Relaxed structures: Al0.625Ga0.375N/GaN on GaN(0001)

Each layer is strained to the substrate's lattice, and an alloy is one quasirandom cell.

A superlattice of the two layers (Al14Ga34N48), relaxed in r2SCAN:
96
Lattice="6.364 0 0 -3.182 5.5114 0 0 0 30.5886" pbc="T T T"
N -1.591 4.639 0.634
N 1.591 4.639 0.634
N 0 1.794 0.65
N 3.182 1.794 0.65
Al 1.591 0.925 1.239
Al 4.773 0.925 1.239
Ga 0 3.674 1.227
Ga 3.182 3.674 1.227
N 1.591 0.96 3.142
N 4.773 0.96 3.142
N 0 3.639 3.17
N 3.182 3.639 3.17
Al 0 1.836 3.744
Al 3.182 1.836 3.744
Ga -1.591 4.599 3.767
Ga 1.591 4.599 3.767
N 0 1.879 5.635
N 3.182 1.879 5.635
N -1.591 4.556 5.722
N 1.591 4.556 5.722
Ga 1.591 0.93 6.274
Ga 4.773 0.93 6.274
Al 0 3.669 6.282
Al 3.182 3.669 6.282
N 1.591 0.926 8.223
N 4.773 0.926 8.223
N 0 3.669 8.18
N 3.182 3.669 8.18
Al 0 1.839 8.774
Al 3.182 1.839 8.774
Al -1.591 4.592 8.753
Al 1.591 4.592 8.753
N -1.591 4.635 10.64
N 1.591 4.635 10.64
N 0 1.797 10.661
N 3.182 1.797 10.661
Al 1.591 0.924 11.254
Al 4.773 0.924 11.254
Ga 0 3.674 11.254
Ga 3.182 3.674 11.254
N 1.591 0.961 13.156
N 4.773 0.961 13.156
N 0 3.636 13.197
N 3.182 3.636 13.197
Al 0 1.829 13.764
Al 3.182 1.829 13.764
Ga -1.591 4.603 13.783
Ga 1.591 4.603 13.783
N 0 1.831 15.663
N 3.182 1.831 15.663
N -1.591 4.594 15.729
N 1.591 4.594 15.729
Ga 1.591 0.926 16.33
Ga 4.773 0.926 16.33
Ga 0 3.662 16.334
Ga 3.182 3.662 16.334
N 1.591 0.92 18.288
N 4.773 0.92 18.288
N 0 3.668 18.29
N 3.182 3.668 18.29
Ga 0 1.834 18.925
Ga 3.182 1.834 18.925
Ga -1.591 4.591 18.914
Ga 1.591 4.591 18.914
N 0 1.834 20.88
N 3.182 1.834 20.88
N -1.591 4.591 20.873
N 1.591 4.591 20.873
Ga 1.591 0.915 21.508
Ga 4.773 0.915 21.508
Ga 0 3.673 21.505
Ga 3.182 3.673 21.505
N 1.591 0.915 23.465
N 4.773 0.915 23.465
N 0 3.673 23.462
N 3.182 3.673 23.462
Ga 0 1.836 24.093
Ga 3.182 1.836 24.093
Ga -1.591 4.59 24.096
Ga 1.591 4.59 24.096
N 0 1.837 26.05
N 3.182 1.837 26.05
N -1.591 4.59 26.054
N 1.591 4.59 26.054
Ga 1.591 0.919 26.68
Ga 4.773 0.919 26.68
Ga 0 3.671 26.687
Ga 3.182 3.671 26.687
N 1.591 0.921 28.633
N 4.773 0.921 28.633
N 0 3.671 28.647
N 3.182 3.671 28.647
Ga 0 1.831 29.275
Ga 3.182 1.831 29.275
Ga -1.591 4.598 29.267
Ga 1.591 4.598 29.267
